Relaxed structures: Cmce CoGe2(201) on Fm-3m Ir(110)

1 cell of CoGe2(201) on 4 of Ir(110), with [010] along [1-10]; the film is strained by −1.1% and −2.9% in the plane and +1.8% along its normal. The learned potential PET-MAD placed the film on the substrate, for up to three pairs of terminations. DFT then relaxed up to 6 Å on each side of the interface, with the rest of the substrate held and the rest of the film rigid, and the same atoms of each slab alone.

The interface (12 Co, 24 Ge and 36 Ir atoms), relaxed in r2SCAN+rVV10:
72
Lattice="-5.4201 0 0 -2.71 -7.6652 0 0 0 35.84" pbc="T T F"
Ir -5.415 -3.834 6.538
Ir -2.705 -3.834 6.538
Ir -5.415 -0.001 6.538
Ir -2.705 -0.001 6.538
Ir -6.771 -5.749 7.736
Ir -4.061 -5.749 7.736
Ir -4.061 -1.917 7.736
Ir -1.351 -1.917 7.736
Ir -5.418 -3.833 9.135
Ir -2.708 -3.833 9.135
Ir -5.418 0 9.135
Ir -2.708 0 9.135
Ir -6.775 -5.749 10.515
Ir -4.065 -5.749 10.515
Ir -4.065 -1.917 10.515
Ir -1.355 -1.917 10.515
Ir -5.42 -3.833 11.835
Ir -2.71 -3.833 11.835
Ir -2.71 0 11.835
Ir 0 0 11.835
Ir -6.775 -5.748 13.202
Ir -4.064 -5.748 13.202
Ir -4.065 -1.915 13.201
Ir -1.357 -1.914 13.205
Ir -2.708 -7.655 14.553
Ir -5.423 -3.838 14.562
Ir -2.716 -3.84 14.554
Ir -2.714 -0.002 14.582
Ir -4.069 -5.759 15.91
Ir -6.766 -5.745 15.912
Ir -4.081 -1.917 15.875
Ir -1.347 -1.907 15.887
Ir -5.418 -3.815 17.236
Ir -2.7 -3.773 17.207
Ir -5.422 -0.021 17.218
Ir -2.69 -0.029 17.282
Ge -2.293 -5.648 18.685
Ge -5.496 -2.051 19.013
Ge -2.71 -1.983 18.997
Ge -5.052 -6.197 19.286
Co -4.058 -4.081 19.32
Co -4.173 -0.128 19.401
Ge -3.365 -7.432 20.769
Co -6.862 -5.937 21.033
Co -1.421 -2.009 21.097
Ge -5.472 -3.993 21.172
Ge -2.766 -3.979 21.244
Ge -3.294 -0.527 21.507
Ge -5.021 -1.773 22.769
Co -1.459 -0.291 23.011
Ge -5.552 -5.971 23.105
Ge -2.804 -5.979 23.098
Co -4.171 -3.999 23.241
Ge -2.311 -2.489 23.459
Ge -6.024 -3.733 24.734
Co -6.882 -5.989 25.144
Co -4.158 -2.239 25.051
Ge -5.512 -0.271 25.089
Ge -2.783 -0.273 25.097
Ge -3.328 -4.474 25.431
Ge -5.022 -5.713 26.759
Co -6.88 -4.217 26.907
Ge -5.542 -2.267 27.074
Ge -2.827 -2.262 27.099
Co -1.436 -0.292 27.055
Ge -7.677 -6.395 27.49
Ge -3.089 -0.157 28.838
Co -4.151 -6.157 28.886
Co -4.227 -2.255 29.003
Ge -5.575 -4.223 29.092
Ge -2.764 -4.177 29.105
Ge -0.266 -0.481 29.354

The strained slab of Cmce CoGe2(201) alone (12 Co and 24 Ge atoms), relaxed in r2SCAN+rVV10:
36
Lattice="-5.4201 0 0 -2.71 -7.6652 0 0 0 24" pbc="T T F"
Ge -2.542 -5.762 6.73
Ge -5.56 -2.152 7.025
Co -4.105 -4.081 7.088
Ge -2.787 -2.086 7.063
Co -4.191 -0.147 7.188
Ge -5.215 -6.177 7.296
Ge -3.379 -7.556 8.574
Co -6.923 -6.028 9.037
Ge -5.525 -4.048 9.018
Ge -2.815 -4.043 9.052
Co -1.466 -2.088 9.196
Ge -3.33 -0.587 9.345
Ge -5.021 -1.805 10.68
Co -1.467 -0.296 10.91
Ge -5.56 -6.012 11.009
Ge -2.834 -6.016 11.022
Co -4.186 -4.038 11.074
Ge -2.324 -2.544 11.38
Ge -6.023 -3.783 12.619
Co -4.157 -2.288 12.936
Co -6.881 -6.039 13.029
Ge -5.511 -0.32 12.973
Ge -2.782 -0.322 12.981
Ge -3.327 -4.523 13.316
Ge -5.021 -5.762 14.643
Co -6.878 -4.266 14.791
Co -1.435 -0.342 14.939
Ge -5.54 -2.316 14.959
Ge -2.825 -2.311 14.984
Ge -7.675 -6.444 15.375
Ge -3.088 -0.206 16.723
Co -4.15 -6.206 16.77
Co -4.226 -2.304 16.888
Ge -5.574 -4.272 16.977
Ge -2.763 -4.226 16.989
Ge -0.265 -0.53 17.238
